Relaxed crystal structures

Pt3HfO8 (P2/m), relaxed in r2SCAN:
{"group": "P2/m", "cell": {"a": 4.668, "b": 3.164, "c": 9.992, "beta": 82.5}, "sites": [["Hf", "1g", 0.5, 0, 0.5], ["Pt", "1a", 0, 0, 0], ["Pt", "2n", 0.0682, 0.5, 0.2597], ["O", "2n", 0.1792, 0.5, 0.8906], ["O", "2m", 0.2522, 0, 0.1517], ["O", "2m", 0.8695, 0, 0.3557], ["O", "2n", 0.3375, 0.5, 0.4014]]}

Pt3SnO8 (P2/m), relaxed in r2SCAN:
{"group": "P2/m", "cell": {"a": 4.67, "b": 3.157, "c": 9.852, "beta": 80.52}, "sites": [["Sn", "1g", 0.5, 0, 0.5], ["Pt", "1a", 0, 0, 0], ["Pt", "2n", 0.0821, 0.5, 0.261], ["O", "2n", 0.1744, 0.5, 0.884], ["O", "2m", 0.2616, 0, 0.1462], ["O", "2m", 0.8952, 0, 0.3663], ["O", "2n", 0.3668, 0.5, 0.394]]}

Pd3SnO8 (P2/m), relaxed in r2SCAN:
{"group": "P2/m", "cell": {"a": 4.73, "b": 3.11, "c": 9.668, "beta": 80.57}, "sites": [["Sn", "1g", 0.5, 0, 0.5], ["Pd", "1a", 0, 0, 0], ["Pd", "2n", 0.0814, 0.5, 0.2598], ["O", "2n", 0.1771, 0.5, 0.883], ["O", "2m", 0.2639, 0, 0.1438], ["O", "2m", 0.8936, 0, 0.3663], ["O", "2n", 0.3703, 0.5, 0.3899]]}

Pd3SnO8 (P2/m), relaxed in r2SCAN:
{"group": "P2/m", "cell": {"a": 4.774, "b": 3.106, "c": 19.747, "beta": 90.51}, "sites": [["Pd", "1a", 0, 0, 0], ["Pd", "2n", 0.1787, 0.5, 0.1262], ["Pd", "2m", 0.3445, 0, 0.2532], ["Sn", "2n", 0.4953, 0.5, 0.3857], ["Pd", "1c", 0, 0, 0.5], ["O", "2n", 0.1314, 0.5, 0.9432], ["O", "2m", 0.3109, 0, 0.0694], ["O", "2n", 0.485, 0.5, 0.197], ["O", "2m", 0.643, 0, 0.3272], ["O", "2m", 0.956, 0, 0.8176], ["O", "2n", 0.804, 0.5, 0.6935], ["O", "2m", 0.3222, 0, 0.4376], ["O", "2n", 0.8488, 0.5, 0.4471]]}

Pd3SnO8 (P2/m), relaxed in r2SCAN:
{"group": "P2/m", "cell": {"a": 4.609, "b": 3.103, "c": 21.055, "beta": 101.6}, "sites": [["Pd", "1a", 0, 0, 0], ["Pd", "2n", 0.131, 0.5, 0.1273], ["Pd", "2m", 0.2615, 0, 0.2545], ["Sn", "2n", 0.3929, 0.5, 0.3861], ["Pd", "1c", 0, 0, 0.5], ["O", "2n", 0.1652, 0.5, 0.957], ["O", "2m", 0.2957, 0, 0.0843], ["O", "2n", 0.4272, 0.5, 0.2114], ["O", "2m", 0.5583, 0, 0.3395], ["O", "2m", 0.033, 0, 0.8295], ["O", "2n", 0.9081, 0.5, 0.7041], ["O", "2m", 0.1999, 0, 0.4249], ["O", "2n", 0.7509, 0.5, 0.4626]]}

Pd3SnO8 (P2/m), relaxed in r2SCAN:
{"group": "P2/m", "cell": {"a": 4.714, "b": 3.093, "c": 31.297, "beta": 88.47}, "sites": [["Pd", "1a", 0, 0, 0], ["Pd", "2n", 0.0019, 0.5, 0.0839], ["Pd", "2m", 0.0044, 0, 0.1678], ["Pd", "2n", 0.0082, 0.5, 0.2518], ["Pd", "2m", 0.013, 0, 0.3356], ["Sn", "2n", 0.0156, 0.5, 0.4221], ["Sn", "1g", 0.5, 0, 0.5], ["O", "2n", 0.2046, 0.5, 0.9714], ["O", "2m", 0.2064, 0, 0.0554], ["O", "2n", 0.2087, 0.5, 0.1392], ["O", "2m", 0.2118, 0, 0.2231], ["O", "2n", 0.2171, 0.5, 0.3068], ["O", "2m", 0.2234, 0, 0.391], ["O", "2m", 0.2025, 0, 0.8875], ["O", "2n", 0.1997, 0.5, 0.8035], ["O", "2m", 0.1949, 0, 0.7194], ["O", "2n", 0.1938, 0.5, 0.6366], ["O", "2m", 0.7934, 0, 0.45], ["O", "2n", 0.2956, 0.5, 0.4714]]}

Pd3SnO8 (Pm), relaxed in r2SCAN:
{"group": "Pm", "cell": {"a": 4.805, "b": 3.1, "c": 20.262, "beta": 75.43}, "sites": [["Pd", "1a", 0, 0, 0], ["Pd", "1b", 0.051, 0.5, 0.1262], ["Pd", "1b", 0.9415, 0.5, 0.8744], ["Pd", "1a", 0.0831, 0, 0.2536], ["Pd", "1a", 0.8833, 0, 0.7488], ["Pd", "1b", 0.8365, 0.5, 0.6234], ["Sn", "1b", 0.0887, 0.5, 0.387], ["Sn", "1a", 0.4587, 0, 0.5087], ["O", "1b", 0.1868, 0.5, 0.9412], ["O", "1b", 0.8118, 0.5, 0.0578], ["O", "1a", 0.2414, 0, 0.0678], ["O", "1a", 0.7553, 0, 0.9327], ["O", "1b", 0.2828, 0.5, 0.1962], ["O", "1b", 0.6961, 0.5, 0.807], ["O", "1a", 0.3004, 0, 0.3275], ["O", "1a", 0.6397, 0, 0.6807], ["O", "1a", 0.1279, 0, 0.8157], ["O", "1a", 0.8579, 0, 0.1831], ["O", "1b", 0.8777, 0.5, 0.3072], ["O", "1b", 0.0739, 0.5, 0.6905], ["O", "1a", 0.8466, 0, 0.4371], ["O", "1a", 0.0389, 0, 0.5702], ["O", "1b", 0.3372, 0.5, 0.4555], ["O", "1b", 0.5672, 0.5, 0.5618]]}

Pd3TiO8 (Pm), relaxed in r2SCAN:
{"group": "Pm", "cell": {"a": 4.707, "b": 3.033, "c": 20.064, "beta": 76.1}, "sites": [["Pd", "1a", 0, 0, 0], ["Pd", "1b", 0.0507, 0.5, 0.1285], ["Pd", "1b", 0.945, 0.5, 0.8718], ["Pd", "1a", 0.0858, 0, 0.258], ["Pd", "1a", 0.8945, 0, 0.7434], ["Pd", "1b", 0.8609, 0.5, 0.6149], ["Ti", "1b", 0.098, 0.5, 0.3889], ["Ti", "1a", 0.4809, 0, 0.5013], ["O", "1b", 0.1937, 0.5, 0.9402], ["O", "1b", 0.8055, 0.5, 0.059], ["O", "1a", 0.2469, 0, 0.069], ["O", "1a", 0.7511, 0, 0.9311], ["O", "1b", 0.2898, 0.5, 0.1992], ["O", "1b", 0.6979, 0.5, 0.8023], ["O", "1a", 0.2962, 0, 0.335], ["O", "1a", 0.6523, 0, 0.6724], ["O", "1a", 0.1397, 0, 0.8124], ["O", "1a", 0.8526, 0, 0.1867], ["O", "1b", 0.8824, 0.5, 0.3139], ["O", "1b", 0.0954, 0.5, 0.6848], ["O", "1a", 0.8509, 0, 0.4344], ["O", "1a", 0.0845, 0, 0.5641], ["O", "1b", 0.3419, 0.5, 0.4527], ["O", "1b", 0.596, 0.5, 0.5496]]}

Pt3SnO8 (Pm), relaxed in r2SCAN:
{"group": "Pm", "cell": {"a": 4.764, "b": 3.146, "c": 20.618, "beta": 75.14}, "sites": [["Pt", "1a", 0, 0, 0], ["Pt", "1b", 0.0519, 0.5, 0.1271], ["Pt", "1b", 0.9404, 0.5, 0.8735], ["Pt", "1a", 0.0844, 0, 0.2553], ["Pt", "1a", 0.8808, 0, 0.7471], ["Pt", "1b", 0.8321, 0.5, 0.6212], ["Sn", "1b", 0.0903, 0.5, 0.3875], ["Sn", "1a", 0.4567, 0, 0.5071], ["O", "1b", 0.182, 0.5, 0.9414], ["O", "1b", 0.8168, 0.5, 0.0578], ["O", "1a", 0.2377, 0, 0.0688], ["O", "1a", 0.759, 0, 0.9317], ["O", "1b", 0.2801, 0.5, 0.198], ["O", "1b", 0.6982, 0.5, 0.8053], ["O", "1a", 0.3011, 0, 0.3286], ["O", "1a", 0.6393, 0, 0.6783], ["O", "1a", 0.1219, 0, 0.8149], ["O", "1a", 0.8634, 0, 0.1839], ["O", "1b", 0.8818, 0.5, 0.3088], ["O", "1b", 0.0675, 0.5, 0.6891], ["O", "1a", 0.8471, 0, 0.4365], ["O", "1a", 0.033, 0, 0.5682], ["O", "1b", 0.3356, 0.5, 0.4555], ["O", "1b", 0.5658, 0.5, 0.559]]}

PbPd3O8 (Pm), relaxed in r2SCAN:
{"group": "Pm", "cell": {"a": 4.941, "b": 3.137, "c": 20.537, "beta": 74.08}, "sites": [["Pd", "1a", 0, 0, 0], ["Pd", "1b", 0.0524, 0.5, 0.1236], ["Pd", "1b", 0.9429, 0.5, 0.8768], ["Pd", "1a", 0.0921, 0, 0.2481], ["Pd", "1a", 0.885, 0, 0.7536], ["Pd", "1b", 0.8326, 0.5, 0.6308], ["Pb", "1b", 0.1215, 0.5, 0.3829], ["Pb", "1a", 0.471, 0, 0.5147], ["O", "1b", 0.1817, 0.5, 0.9416], ["O", "1b", 0.8174, 0.5, 0.0577], ["O", "1a", 0.2363, 0, 0.0654], ["O", "1a", 0.7616, 0, 0.9348], ["O", "1b", 0.2831, 0.5, 0.1903], ["O", "1b", 0.7037, 0.5, 0.8117], ["O", "1a", 0.3275, 0, 0.3135], ["O", "1a", 0.645, 0, 0.6887], ["O", "1a", 0.1241, 0, 0.8184], ["O", "1a", 0.8666, 0, 0.1807], ["O", "1b", 0.8935, 0.5, 0.3014], ["O", "1b", 0.0685, 0.5, 0.6953], ["O", "1a", 0.8833, 0, 0.4411], ["O", "1a", 0.0203, 0, 0.5759], ["O", "1b", 0.3793, 0.5, 0.4536], ["O", "1b", 0.5527, 0.5, 0.5766]]}

Pd3SnO8 (C2/m), relaxed in r2SCAN:
{"group": "C2/m", "cell": {"a": 14.918, "b": 3.095, "c": 17.475, "beta": 101.44}, "sites": [["Pd", "4i", 0.2942, 0, 0.0729], ["Pd", "4i", 0.8825, 0, 0.2187], ["Pd", "4i", 0.4688, 0, 0.3636], ["Sn", "4i", 0.1556, 0, 0.5004], ["O", "4i", 0.8225, 0, 0.0074], ["O", "4i", 0.411, 0, 0.1533], ["O", "4i", 0.9996, 0, 0.299], ["O", "4i", 0.7658, 0, 0.1383], ["O", "4i", 0.353, 0, 0.2838], ["O", "4i", 0.9343, 0, 0.4235], ["O", "4i", 0.5904, 0, 0.436], ["O", "4i", 0.7309, 0, 0.5574]]}

Pd3SnO8 (P21/m), relaxed in r2SCAN:
{"group": "P2_1/m", "cell": {"a": 4.81, "b": 6.196, "c": 20.276, "beta": 75.35}, "sites": [["Pd", "2a", 0, 0, 0], ["Sn", "2d", 0.5, 0, 0.5], ["Pd", "2e", 0.0549, 0.25, 0.1257], ["Pd", "2e", 0.9452, 0.25, 0.8741], ["Pd", "4f", 0.1007, -0.0006, 0.2522], ["Sn", "2e", 0.1287, 0.25, 0.3834], ["Pd", "2e", 0.8772, 0.25, 0.6192], ["O", "2e", 0.1876, 0.25, 0.9417], ["O", "2e", 0.8127, 0.25, 0.0584], ["O", "4f", 0.2431, 0, 0.0674], ["O", "2e", 0.2934, 0.25, 0.1945], ["O", "2e", 0.7062, 0.25, 0.8058], ["O", "4f", 0.331, 0.9908, 0.3229], ["O", "4f", 0.1348, -0.0001, 0.8163], ["O", "2e", 0.9032, 0.25, 0.307], ["O", "2e", 0.0967, 0.25, 0.69], ["O", "4f", 0.9028, 0.9958, 0.4337], ["O", "2e", 0.4014, 0.25, 0.4447], ["O", "2e", 0.625, 0.25, 0.5521]]}

Pd3SnO8 (Pm), relaxed in r2SCAN:
{"group": "Pm", "cell": {"a": 4.638, "b": 3.116, "c": 18.673, "beta": 95.15}, "sites": [["Pd", "1a", 0, 0, 0], ["Pd", "1a", 0.0804, 0, 0.2338], ["Pd", "1a", 0.255, 0, 0.7324], ["Pd", "1b", 0.1266, 0.5, 0.8662], ["Pd", "1b", 0.5367, 0.5, 0.1168], ["Pd", "1b", 0.7196, 0.5, 0.6171], ["Sn", "1a", 0.1765, 0, 0.4915], ["Sn", "1b", 0.6289, 0.5, 0.3595], ["O", "1a", 0.2878, 0, 0.9261], ["O", "1a", 0.417, 0, 0.1748], ["O", "1a", 0.457, 0, 0.4118], ["O", "1a", 0.5993, 0, 0.6751], ["O", "1a", 0.6568, 0, 0.0582], ["O", "1a", 0.7877, 0, 0.3055], ["O", "1a", 0.8541, 0, 0.562], ["O", "1a", 0.9658, 0, 0.8062], ["O", "1b", 0.101, 0.5, 0.6744], ["O", "1b", 0.1578, 0.5, 0.0572], ["O", "1b", 0.2581, 0.5, 0.2883], ["O", "1b", 0.373, 0.5, 0.5458], ["O", "1b", 0.4184, 0.5, 0.7929], ["O", "1b", 0.8351, 0.5, 0.9397], ["O", "1b", 0.914, 0.5, 0.1775], ["O", "1b", 0.9671, 0.5, 0.4391]]}
